Relaxed point defects in KSiSr4S4 (Pban)

Each is one defect in a periodic cell, named by the atoms that it adds and removes. Nearby atoms may have rearranged, and its site needn't be the most stable one. Unless it was free, the lattice is the bulk crystal's, which may come from another functional.

One S vacancy (K16S63Si16Sr64), relaxed in r2SCAN:
159
Lattice="12.1796 0 0 6.0898 -12.0967 0 0 0 -30.6551" pbc="T T T"
Si 9.832 -9.925 -29.817
Si 11.48 -8.236 -29.815
Si 2.343 -3.869 -29.798
Si 8.434 -3.867 -29.775
Si 6.779 -2.186 -29.777
Si 12.866 -2.188 -29.802
Si 15.906 -9.901 -29.708
Si 5.389 -8.229 -29.709
K 12.874 -11.005 -28.929
K 8.433 -7.16 -28.919
K 14.484 -7.121 -28.902
K 5.367 -4.952 -28.915
K 11.462 -4.959 -28.928
K 3.739 -1.098 -28.923
K 9.85 -1.089 -28.913
K 6.804 -11.007 -28.848
S 12.27 -10.639 -25.858
Sr 9.288 -10.515 -25.876
Sr 15.297 -10.511 -25.896
Sr 5.986 -7.603 -25.89
Sr 12.09 -7.615 -25.858
S 9.061 -7.506 -25.86
S 15.136 -7.491 -25.855
S 6.008 -4.594 -25.855
S 12.101 -4.597 -25.862
Sr 2.957 -4.471 -25.863
Sr 9.037 -4.474 -25.872
Sr 6.19 -1.581 -25.873
Sr 12.274 -1.62 -25.884
S 3.126 -1.452 -25.861
S 9.217 -1.46 -25.856
Sr 6.117 -10.596 -22.886
S 9.165 -10.565 -22.887
Sr 12.216 -10.602 -22.866
S 15.255 -10.566 -22.884
S 6.06 -7.574 -22.882
S 12.148 -7.579 -22.876
Sr 9.1 -7.542 -22.875
Sr 15.198 -7.545 -22.873
Sr 6.06 -4.55 -22.869
Sr 12.148 -4.555 -22.868
S 3.012 -4.515 -22.877
S 9.104 -4.516 -22.88
Sr 3.076 -1.492 -22.876
S 6.121 -1.528 -22.88
Sr 9.166 -1.492 -22.877
S 12.213 -1.525 -22.891
S 6.1 -10.587 -19.869
Sr 9.145 -10.578 -19.859
S 12.189 -10.589 -19.851
Sr 15.235 -10.579 -19.859
Sr 6.08 -7.563 -19.859
S 9.125 -7.554 -19.853
Sr 12.17 -7.564 -19.855
S 15.214 -7.554 -19.853
Sr 3.035 -4.53 -19.856
S 6.079 -4.539 -19.851
Sr 9.124 -4.53 -19.857
S 12.169 -4.539 -19.853
S 3.055 -1.505 -19.854
Sr 6.1 -1.516 -19.857
S 9.146 -1.506 -19.854
Sr 12.19 -1.515 -19.86
Sr 6.092 -10.584 -16.842
S 9.137 -10.583 -16.84
Sr 12.182 -10.585 -16.837
S 15.228 -10.583 -16.84
S 6.088 -7.561 -16.839
Sr 9.133 -7.558 -16.838
S 12.177 -7.561 -16.837
Sr 15.223 -7.559 -16.838
S 3.043 -4.534 -16.838
Sr 6.088 -4.536 -16.836
S 9.133 -4.534 -16.838
Sr 12.178 -4.536 -16.837
Sr 3.048 -1.51 -16.838
S 6.093 -1.512 -16.838
Sr 9.137 -1.51 -16.838
S 12.183 -1.511 -16.841
S 6.088 -10.583 -13.822
Sr 9.133 -10.585 -13.821
S 12.177 -10.583 -13.818
Sr 15.223 -10.585 -13.821
Sr 6.093 -7.559 -13.821
S 9.138 -7.561 -13.818
Sr 12.182 -7.559 -13.82
S 15.228 -7.561 -13.819
Sr 3.048 -4.537 -13.82
S 6.093 -4.535 -13.818
Sr 9.138 -4.537 -13.82
S 12.183 -4.534 -13.818
S 3.043 -1.513 -13.819
Sr 6.088 -1.511 -13.82
S 9.133 -1.513 -13.819
Sr 12.178 -1.51 -13.821
Sr 6.08 -10.58 -10.803
S 9.125 -10.59 -10.804
Sr 12.17 -10.58 -10.799
S 15.214 -10.59 -10.803
S 6.101 -7.555 -10.803
Sr 9.146 -7.565 -10.799
S 12.191 -7.555 -10.803
Sr 15.235 -7.565 -10.802
S 3.056 -4.541 -10.804
Sr 6.101 -4.531 -10.8
S 9.146 -4.542 -10.802
Sr 12.19 -4.531 -10.8
Sr 3.035 -1.517 -10.801
S 6.08 -1.507 -10.803
Sr 9.125 -1.517 -10.8
S 12.169 -1.507 -10.805
S 6.058 -10.566 -7.781
Sr 9.107 -10.602 -7.783
S 12.149 -10.566 -7.772
Sr 15.191 -10.603 -7.783
S 9.166 -7.58 -7.773
S 15.258 -7.58 -7.78
Sr 6.123 -7.542 -7.783
Sr 12.209 -7.543 -7.783
Sr 3.077 -4.553 -7.785
Sr 9.167 -4.554 -7.782
S 6.123 -4.518 -7.775
S 12.212 -4.517 -7.775
S 3.013 -1.531 -7.777
Sr 6.059 -1.495 -7.782
S 9.103 -1.531 -7.776
Sr 12.149 -1.497 -7.785
S 9.051 -10.644 -4.796
S 15.148 -10.64 -4.788
Sr 5.999 -10.524 -4.805
Sr 12.085 -10.52 -4.772
Sr 9.23 -7.627 -4.775
Sr 15.317 -7.623 -4.799
S 6.168 -7.507 -4.788
S 12.262 -7.502 -4.799
S 3.127 -4.596 -4.798
S 9.216 -4.592 -4.795
Sr 6.186 -4.474 -4.783
Sr 12.275 -4.471 -4.781
Sr 2.951 -1.578 -4.784
Sr 9.039 -1.576 -4.785
S 6.009 -1.457 -4.795
S 12.099 -1.453 -4.797
K 8.395 -11.015 -1.74
K 14.534 -10.989 -1.716
K 6.78 -7.162 -1.716
K 12.909 -7.142 -1.748
K 3.76 -4.964 -1.743
K 9.839 -4.959 -1.738
K 5.377 -1.095 -1.739
K 11.46 -1.088 -1.741
Si 11.486 -9.914 -0.908
Si 9.824 -8.239 -0.903
Si 6.783 -3.867 -0.868
Si 12.87 -3.872 -0.891
Si 2.346 -2.191 -0.889
Si 8.437 -2.185 -0.865
Si 5.391 -9.921 -0.786
Si 15.924 -8.229 -0.811
